Relaxed structures from a DFT study of F on O's site in amorphous In-Zn oxide (In:Zn = 1:2)

They can include metastable forms and reference structures, such as a clean host or a free molecule. Learned potentials proposed many of the starting structures, and made any amorphous part.

A periodic cell (FIn24O83Zn48, charge +1), relaxed in r2SCAN:
156
Lattice="12.4378 0 0 0 12.4378 0 0 0 12.4378" pbc="T T T"
O 12.39 2.018 0.093
In 2.222 2.344 0.131
Zn 4.385 7.616 0.082
In 11.54 8.289 0.228
In 12.383 12.248 0.179
O 2.052 0.205 0.258
O 10.277 12.115 0.414
O 6.518 0.885 0.691
O 4.576 10.752 0.876
Zn 8.386 1.58 1.025
O 7.644 10.048 1.008
Zn 10.299 5.447 1.17
Zn 5.854 2.945 1.442
O 8.48 4.71 1.435
Zn 6.375 11.511 1.381
O 3.739 3.012 1.489
O 9.897 7.465 1.542
O 1.626 5.906 1.64
Zn 2.927 11.675 1.625
Zn 7.048 5.99 1.726
Zn 11.735 2.509 1.867
Zn 1.872 7.952 1.86
In 3.669 5.288 1.953
O 4.22 7.509 2.062
O 12.391 8.419 2.13
O 10.014 1.7 2.247
O 5.658 4.823 2.317
Zn 4.098 9.464 2.321
O 12.261 11.948 2.347
O 11.201 4.365 2.43
O 2.219 9.973 2.411
Zn 10.243 12.187 2.417
In 8.506 8.953 2.542
O 7.404 2.448 2.611
O 1.128 2.583 2.668
O 7.162 7.44 3.041
Zn 0.36 10.174 2.965
In 9.143 3.538 3.136
Zn 11.102 7.43 3.225
O 3.043 0.36 3.289
Zn 1.024 0.671 3.312
In 0.723 4.81 3.295
O 6.153 12.048 3.254
O 9.198 10.853 3.352
In 3.214 2.542 3.599
O 2.832 4.686 3.848
Zn 5.369 7.707 3.769
Zn 6.487 1.46 3.96
Zn 4.496 11.677 4.095
Zn 6.067 4.596 4.239
O 9.59 8.03 4.25
O 4.786 9.572 4.161
O 5.179 2.828 4.435
O 12.246 6.452 4.38
O 8.054 4.9 4.482
Zn 7.349 11.315 4.561
O 11.963 9.753 4.731
Zn 8.143 6.855 4.837
O 9.941 2.707 4.94
O 2.555 7.729 4.982
O 5.287 6.285 5.079
O 0.482 0.662 5.154
Zn 0.69 8.173 5.179
In 9.879 9.908 5.176
O 0.299 3.969 5.258
Zn 3.317 5.972 5.3
Zn 11.781 2.222 5.351
O 7.753 9.71 5.433
O 7.327 0.612 5.515
Zn 9.176 1.099 5.596
O 2.845 2.124 5.739
Zn 12.269 11.412 5.849
Zn 2.403 0.21 5.938
In 3.495 9.446 5.857
O 4.16 11.675 5.964
O 10.161 11.905 6.008
Zn 8.424 3.89 6.09
O 1.733 10.676 6.099
Zn 4.675 2.942 6.348
In 11.756 5.558 6.294
In 1.664 3.493 6.821
O 6.386 4.182 6.788
O 7.738 7.137 6.811
O 3.444 4.722 6.862
Zn 6.012 6.126 6.904
O 12.435 7.479 6.897
O 9.957 4.857 7.102
O 12.009 2.336 7.331
O 8.515 2.364 7.347
In 7.137 9.217 7.306
F 10.02 9.407 7.332
Zn 7.103 0.869 7.522
O 2.618 8.563 7.686
O 5.084 9.695 7.675
O 5.096 1.533 7.771
O 12.121 11.518 7.897
O 0.707 5.097 7.966
O 7.73 11.441 7.967
In 4.589 11.856 8
Zn 1.492 6.934 8.127
In 9.902 11.737 8.098
Zn 8.791 6.105 8.159
In 1.566 10.374 8.198
In 10.283 3.046 8.299
Zn 11.487 8.29 8.3
O 2.51 12.291 8.384
In 0.412 0.938 8.637
O 1.86 2.54 8.742
In 6.681 3.472 8.709
Zn 3.849 5.41 8.662
O 5.392 6.762 8.68
O 10.179 7.122 9.107
Zn 3.713 2.206 9.164
In 4.035 8.391 9.181
O 10.341 1.096 9.261
O 7.468 8.895 9.402
O 0.349 9.16 9.42
O 4.728 3.894 9.491
O 8.069 4.801 9.496
O 7.094 1.659 9.587
Zn 0.879 4.006 9.649
O 2.662 6.614 9.68
Zn 7.07 10.862 9.732
Zn 9.366 8.755 9.755
O 9.972 10.624 9.872
O 11.339 3.898 9.957
O 5.279 11.652 10.037
O 2.868 10.25 10.245
Zn 11.846 10.739 10.202
Zn 6.518 7.313 10.283
Zn 8.793 1.099 10.432
Zn 11.06 5.855 10.351
O 0.509 12.374 10.469
Zn 2.539 12.256 10.66
O 3.727 1.443 10.979
O 5.092 8.547 11.007
O 7.781 12.005 11.094
In 5.863 1.055 11.184
Zn 1.499 9.202 11.162
O 1.796 4.015 11.342
Zn 4.767 4.348 11.351
O 12.362 6.819 11.435
Zn 4.527 10.399 11.416
Zn 11.011 2.714 11.45
In 8.072 4.389 11.656
O 9.696 8.753 11.693
O 9.135 2.492 11.814
O 9.799 5.632 11.77
In 1.864 6.07 11.765
O 6.246 3.314 11.932
O 7.026 6.432 11.984
In 9.064 10.727 12.032
O 12.405 10.124 12.054
O 3.952 5.703 12.299
Zn 8.71 7.248 12.283
O 2.395 8.062 12.378

A periodic cell (FIn24O83Zn48, charge +1), relaxed in HSE06:
156
Lattice="12.4378 0 0 0 12.4378 0 0 0 12.4378" pbc="T T T"
O 12.39 2.017 0.1
In 2.221 2.342 0.11
Zn 4.369 7.586 0.063
In 11.538 8.302 0.22
In 12.393 12.248 0.176
O 2.051 0.22 0.257
O 10.303 12.094 0.402
O 6.517 0.88 0.673
O 4.579 10.745 0.876
Zn 8.368 1.615 1.015
O 7.674 10.069 1.018
Zn 10.277 5.463 1.195
Zn 5.841 2.967 1.444
Zn 6.37 11.513 1.39
O 3.702 3.01 1.489
O 8.47 4.714 1.451
O 9.9 7.481 1.541
O 1.613 5.894 1.646
Zn 2.934 11.68 1.616
Zn 7.025 5.998 1.715
Zn 1.857 7.944 1.839
Zn 11.726 2.516 1.866
In 3.645 5.283 1.949
O 4.213 7.501 2.052
O 12.383 8.421 2.114
O 9.996 1.701 2.236
O 5.631 4.835 2.312
Zn 4.08 9.45 2.313
O 12.268 11.949 2.337
O 11.193 4.366 2.438
O 2.214 9.973 2.391
Zn 10.25 12.185 2.397
In 8.51 8.959 2.54
O 7.393 2.462 2.608
O 1.097 2.588 2.726
O 7.163 7.454 3.034
Zn 0.359 10.171 2.957
In 9.139 3.53 3.14
Zn 11.108 7.453 3.238
O 3.045 0.362 3.288
Zn 1.026 0.665 3.315
In 0.71 4.807 3.306
O 6.15 12.043 3.268
O 9.201 10.854 3.358
In 3.197 2.546 3.601
O 2.818 4.684 3.837
Zn 5.363 7.703 3.757
Zn 6.483 1.461 3.953
Zn 4.494 11.664 4.104
Zn 6.067 4.589 4.224
O 9.579 8.047 4.24
O 4.756 9.561 4.161
O 5.164 2.825 4.423
O 12.229 6.44 4.391
O 8.057 4.888 4.486
Zn 7.376 11.339 4.567
O 11.955 9.743 4.725
Zn 8.142 6.853 4.824
O 9.956 2.7 4.935
O 2.55 7.723 5.011
O 5.292 6.279 5.07
O 0.488 0.643 5.158
Zn 0.683 8.16 5.198
In 9.877 9.912 5.173
O 0.315 3.978 5.28
Zn 3.327 5.962 5.289
Zn 11.811 2.229 5.35
O 7.349 0.641 5.507
O 7.764 9.735 5.458
Zn 9.198 1.095 5.599
O 2.843 2.126 5.735
Zn 2.401 0.204 5.922
In 3.477 9.441 5.854
Zn 12.267 11.399 5.858
O 4.14 11.65 5.973
O 10.168 11.896 6.024
Zn 8.443 3.89 6.098
O 1.722 10.652 6.111
Zn 4.685 2.928 6.343
In 11.774 5.549 6.311
In 1.685 3.495 6.824
O 6.391 4.165 6.805
O 7.738 7.138 6.804
O 3.449 4.719 6.86
Zn 6.023 6.112 6.891
O 0.006 7.457 6.915
O 9.978 4.854 7.121
O 12.03 2.311 7.335
In 7.136 9.21 7.304
F 10.039 9.396 7.318
O 8.53 2.385 7.374
Zn 7.107 0.894 7.518
O 2.638 8.577 7.697
O 5.101 9.7 7.684
O 5.094 1.494 7.76
O 12.13 11.518 7.91
O 0.724 5.083 7.964
O 7.747 11.471 7.964
In 4.582 11.839 8.001
Zn 1.5 6.935 8.137
In 9.908 11.745 8.106
Zn 8.807 6.115 8.162
In 1.573 10.368 8.199
In 10.32 3.023 8.28
Zn 11.487 8.299 8.292
O 2.513 12.272 8.388
In 0.446 0.92 8.624
O 1.871 2.527 8.732
In 6.689 3.507 8.732
Zn 3.856 5.405 8.661
O 5.386 6.762 8.663
O 10.185 7.135 9.117
Zn 3.729 2.195 9.157
In 4.051 8.382 9.17
O 10.328 1.096 9.256
O 7.469 8.896 9.387
O 0.359 9.164 9.41
O 4.729 3.888 9.491
O 7.976 4.903 9.534
O 7.071 1.697 9.603
Zn 0.875 3.985 9.638
O 2.667 6.611 9.68
Zn 7.078 10.878 9.708
Zn 9.36 8.765 9.761
O 11.332 3.893 9.945
O 9.983 10.622 9.86
O 5.283 11.655 10.035
Zn 11.856 10.743 10.196
Zn 6.523 7.292 10.271
O 2.876 10.258 10.259
Zn 8.777 1.121 10.42
Zn 11.047 5.855 10.365
O 0.509 12.39 10.467
Zn 2.537 12.253 10.66
O 3.737 1.443 10.978
O 5.084 8.525 10.992
O 7.795 12.006 11.078
In 5.862 1.047 11.18
Zn 1.508 9.202 11.157
O 1.777 4.009 11.343
Zn 11.011 2.705 11.442
Zn 4.757 4.328 11.352
Zn 4.542 10.38 11.411
O 12.354 6.814 11.454
In 8.064 4.409 11.674
O 9.698 8.773 11.698
O 9.128 2.514 11.803
O 9.791 5.626 11.783
In 1.849 6.057 11.766
O 6.253 3.334 11.95
O 7.03 6.458 12.01
O 12.414 10.123 12.045
In 9.066 10.739 12.026
O 3.926 5.678 12.301
Zn 8.726 7.255 12.286
O 2.386 8.039 12.365

A periodic cell (FIn24O83Zn48, charge -1), relaxed in r2SCAN:
156
Lattice="12.4378 0 0 0 12.4378 0 0 0 12.4378" pbc="T T T"
O 12.408 2.032 0.133
In 2.244 2.343 0.08
Zn 4.44 7.6 0.073
O 2.05 0.2 0.229
In 12.376 12.255 0.187
In 11.516 8.311 0.256
O 10.281 12.043 0.432
O 6.46 0.896 0.717
O 4.563 10.734 0.856
Zn 8.381 1.542 1.049
O 7.618 10.037 1.011
Zn 10.295 5.491 1.199
Zn 5.845 2.935 1.433
O 8.517 4.667 1.435
Zn 6.357 11.496 1.351
O 3.713 3.007 1.49
Zn 7.057 5.985 1.616
O 9.959 7.444 1.561
Zn 2.916 11.676 1.605
O 1.642 5.914 1.667
Zn 1.873 7.961 1.841
Zn 11.744 2.503 1.914
In 3.675 5.291 1.967
O 4.25 7.508 2.06
O 12.417 8.438 2.152
O 10.026 1.663 2.27
O 5.667 4.808 2.284
Zn 4.099 9.458 2.315
O 11.22 4.371 2.446
O 2.229 9.984 2.42
O 12.277 11.953 2.374
Zn 10.25 12.149 2.423
In 8.539 8.88 2.469
O 7.408 2.438 2.597
O 1.102 2.59 2.768
O 7.179 7.395 3.011
Zn 0.372 10.175 2.998
In 9.151 3.532 3.123
Zn 11.133 7.434 3.243
O 6.094 12.036 3.214
O 3.022 0.364 3.266
In 0.716 4.827 3.332
O 9.195 10.804 3.327
Zn 1.011 0.672 3.38
In 3.194 2.54 3.596
Zn 5.412 7.721 3.758
Zn 6.446 1.451 3.908
O 2.832 4.691 3.865
Zn 4.457 11.678 4.096
Zn 6.08 4.605 4.195
O 9.592 8.012 4.245
O 4.762 9.564 4.166
O 5.171 2.839 4.42
O 12.258 6.479 4.441
Zn 7.372 11.305 4.443
O 8.046 4.891 4.468
O 11.935 9.756 4.75
Zn 8.142 6.848 4.829
O 9.938 2.731 4.923
O 5.277 6.278 5.049
O 2.517 7.73 5.057
O 0.465 0.692 5.227
In 9.838 9.873 5.191
O 0.281 3.998 5.295
Zn 3.317 5.986 5.308
Zn 0.652 8.203 5.297
O 7.345 0.598 5.396
Zn 11.752 2.261 5.425
O 7.696 9.705 5.362
Zn 9.189 1.105 5.58
O 2.839 2.133 5.736
In 3.492 9.455 5.88
Zn 12.232 11.419 5.852
Zn 2.365 0.229 6.035
O 4.13 11.728 5.958
O 10.151 11.891 5.971
Zn 8.432 3.885 6.071
O 1.708 10.662 6.097
Zn 4.664 2.995 6.329
In 11.751 5.595 6.356
In 1.666 3.499 6.815
O 6.408 4.198 6.808
O 7.729 7.153 6.773
O 3.472 4.708 6.863
Zn 6.028 6.144 6.872
O 12.347 7.535 7.025
O 9.914 4.919 7.101
O 8.499 2.296 7.251
In 7.13 9.274 7.26
Zn 7.056 0.879 7.369
O 11.879 2.429 7.394
F 9.79 9.428 7.356
O 5.028 9.722 7.61
O 2.599 8.578 7.713
O 5.088 1.578 7.752
O 0.779 5.118 7.942
O 12.086 11.543 7.896
O 7.712 11.551 7.879
In 4.566 11.871 7.999
Zn 1.518 6.958 8.123
In 9.866 11.727 8.069
Zn 8.784 6.066 8.196
In 1.497 10.37 8.192
In 10.11 3.117 8.43
O 2.494 12.268 8.364
O 5.374 6.794 8.621
In 0.23 0.998 8.684
O 1.822 2.513 8.72
In 6.674 3.36 8.681
Zn 3.875 5.428 8.657
Zn 11.509 7.855 8.748
O 10.311 1.086 9.248
Zn 3.685 2.257 9.165
In 4.048 8.415 9.18
O 7.346 9.223 9.323
O 8.393 4.254 9.444
O 4.768 3.916 9.502
O 0.369 9.154 9.476
O 7.074 1.571 9.593
Zn 0.887 4.022 9.628
Zn 9.287 8.79 9.612
O 2.681 6.616 9.691
Zn 7.069 11.084 9.679
O 8.522 7.005 9.794
O 9.939 10.636 9.864
O 11.396 3.905 9.979
O 5.23 11.715 10.045
Zn 6.634 7.431 10.139
Zn 11.808 10.698 10.223
Zn 11.087 5.938 10.294
O 2.897 10.245 10.26
Zn 8.796 1.098 10.456
O 0.475 12.367 10.463
Zn 2.515 12.251 10.609
O 3.689 1.466 10.959
O 5.15 8.515 10.993
In 5.829 1.09 11.204
Zn 1.516 9.207 11.182
O 7.771 12.04 11.172
O 1.8 4.023 11.326
Zn 4.898 4.455 11.347
Zn 4.564 10.379 11.394
Zn 11.041 2.832 11.524
O 12.376 6.81 11.534
In 8.135 4.301 11.648
O 9.704 8.747 11.682
O 9.918 5.482 11.758
In 1.881 6.074 11.771
O 9.184 2.422 11.876
O 6.262 3.276 11.915
Zn 8.746 7.109 11.857
O 7.011 6.267 12.045
In 9.036 10.685 12.014
O 12.422 10.132 12.077
O 3.955 5.7 12.312
O 2.447 8.07 12.381

A periodic cell (FIn24O83Zn48, charge -1), relaxed in HSE06:
156
Lattice="12.4378 0 0 0 12.4378 0 0 0 12.4378" pbc="T T T"
O 12.415 2.027 0.146
In 2.248 2.339 0.06
Zn 4.42 7.576 0.056
O 2.051 0.209 0.221
In 11.505 8.315 0.245
In 12.389 12.251 0.185
O 10.311 12.018 0.426
O 6.455 0.89 0.703
O 4.565 10.727 0.859
Zn 8.364 1.568 1.045
O 7.647 10.058 1.029
Zn 10.279 5.501 1.215
Zn 5.835 2.947 1.43
O 8.518 4.657 1.448
Zn 6.348 11.496 1.364
O 3.682 3.004 1.49
Zn 7.054 5.976 1.62
O 9.96 7.456 1.562
Zn 2.922 11.681 1.596
O 1.636 5.904 1.672
Zn 1.852 7.954 1.815
Zn 11.741 2.506 1.92
In 3.659 5.287 1.961
O 4.246 7.5 2.05
O 12.405 8.443 2.132
O 10.012 1.661 2.262
O 5.645 4.812 2.278
Zn 4.078 9.444 2.314
O 11.219 4.371 2.45
O 2.221 9.983 2.397
O 12.29 11.959 2.368
Zn 10.263 12.146 2.41
In 8.546 8.882 2.469
O 7.397 2.448 2.596
O 1.079 2.595 2.821
O 7.181 7.408 3.005
Zn 0.369 10.173 2.985
In 9.149 3.52 3.126
O 6.093 12.031 3.23
O 3.026 0.368 3.262
In 0.707 4.823 3.34
Zn 11.138 7.452 3.251
O 9.206 10.802 3.334
Zn 1.018 0.669 3.394
In 3.181 2.544 3.599
Zn 5.405 7.716 3.744
Zn 6.444 1.45 3.905
O 2.823 4.691 3.853
Zn 4.455 11.669 4.107
Zn 6.079 4.597 4.182
O 9.585 8.028 4.237
O 4.735 9.554 4.169
O 5.158 2.835 4.412
O 12.248 6.467 4.442
Zn 7.407 11.327 4.443
O 8.047 4.881 4.467
O 11.934 9.752 4.743
Zn 8.143 6.847 4.817
O 9.95 2.725 4.914
O 5.284 6.272 5.039
O 2.525 7.729 5.087
O 0.469 0.685 5.241
In 9.842 9.874 5.193
O 0.301 4.009 5.317
Zn 3.328 5.978 5.296
Zn 0.655 8.196 5.301
O 7.362 0.619 5.391
Zn 11.772 2.275 5.438
O 7.712 9.731 5.386
Zn 9.204 1.111 5.603
O 2.836 2.139 5.734
In 3.483 9.456 5.888
Zn 12.231 11.414 5.86
Zn 2.363 0.231 6.044
O 4.116 11.715 5.968
O 10.154 11.883 5.987
Zn 8.451 3.892 6.075
O 1.701 10.648 6.108
Zn 4.672 2.984 6.326
In 11.772 5.587 6.369
In 1.687 3.504 6.821
O 6.415 4.188 6.827
O 7.725 7.161 6.764
O 3.478 4.705 6.862
Zn 6.038 6.134 6.86
O 12.37 7.514 7.018
O 9.932 4.928 7.104
O 8.51 2.309 7.26
In 7.117 9.274 7.252
Zn 7.06 0.895 7.363
O 11.865 2.432 7.409
F 9.84 9.415 7.351
O 5.03 9.724 7.605
O 5.086 1.55 7.744
O 2.606 8.596 7.728
O 0.796 5.109 7.944
O 7.73 11.575 7.876
O 12.091 11.556 7.906
In 4.559 11.857 8.003
Zn 1.522 6.964 8.136
In 9.87 11.723 8.075
Zn 8.817 6.105 8.188
In 1.496 10.375 8.192
In 10.109 3.126 8.438
O 2.506 12.248 8.373
O 5.362 6.802 8.601
In 0.201 1.004 8.689
O 1.82 2.493 8.706
In 6.689 3.375 8.695
Zn 3.884 5.426 8.657
Zn 11.496 7.87 8.714
O 10.301 1.088 9.239
Zn 3.692 2.25 9.159
In 4.046 8.414 9.175
O 7.335 9.239 9.298
O 4.779 3.913 9.5
O 8.401 4.247 9.46
O 0.371 9.164 9.458
O 7.056 1.587 9.602
Zn 0.88 4.001 9.619
Zn 9.26 8.802 9.634
O 2.688 6.614 9.691
Zn 7.076 11.105 9.662
O 8.491 7.01 9.798
O 9.94 10.642 9.862
O 11.395 3.891 9.983
O 5.233 11.716 10.042
Zn 6.619 7.436 10.114
Zn 11.809 10.697 10.221
Zn 11.082 5.941 10.302
O 2.9 10.247 10.275
Zn 8.785 1.11 10.45
O 0.465 12.384 10.462
Zn 2.506 12.252 10.593
O 3.697 1.469 10.957
O 5.138 8.503 10.979
In 5.827 1.087 11.202
Zn 1.514 9.201 11.172
O 7.782 12.038 11.166
O 1.788 4.016 11.325
Zn 4.904 4.445 11.349
Zn 4.568 10.371 11.392
Zn 11.045 2.82 11.529
O 12.375 6.81 11.553
In 8.14 4.305 11.656
O 9.691 8.759 11.692
O 9.915 5.478 11.768
In 1.868 6.061 11.771
Zn 8.748 7.101 11.841
O 9.183 2.427 11.873
O 6.273 3.28 11.923
In 9.039 10.697 12.018
O 7.016 6.255 12.057
O 12.424 10.126 12.07
O 3.935 5.677 12.31
O 2.437 8.048 12.365
